Relaxed crystal structures

PtCu2 (P-3m1), relaxed in r2SCAN:
{"group": "P-3m1", "cell": {"a": 2.676, "c": 6.296}, "sites": [["Pt", "1a", 0, 0, 0], ["Cu", "2d", "1/3", "2/3", 0.3448]]}

PdAg2 (P-3m1), relaxed in r2SCAN:
{"group": "P-3m1", "cell": {"a": 2.853, "c": 6.958}, "sites": [["Pd", "1a", 0, 0, 0], ["Ag", "2d", "1/3", "2/3", 0.3289]]}

PdAg2 (P-3m1), relaxed in revTPSS:
{"group": "P-3m1", "cell": {"a": 2.817, "c": 6.9}, "sites": [["Pd", "1a", 0, 0, 0], ["Ag", "2d", "1/3", "2/3", 0.3297]]}

PtAg2 (P-3m1), relaxed in OFR2:
{"group": "P-3m1", "cell": {"a": 2.801, "c": 7.053}, "sites": [["Pt", "1a", 0, 0, 0], ["Ag", "2d", "1/3", "2/3", 0.3325]]}

PtAg2 (P-3m1), relaxed in r2SCAN:
{"group": "P-3m1", "cell": {"a": 2.82, "c": 14.265}, "sites": [["Pt", "2d", "1/3", "2/3", 0.0815], ["Ag", "2c", 0, 0, 0.2454], ["Ag", "2d", "1/3", "2/3", 0.5855]]}
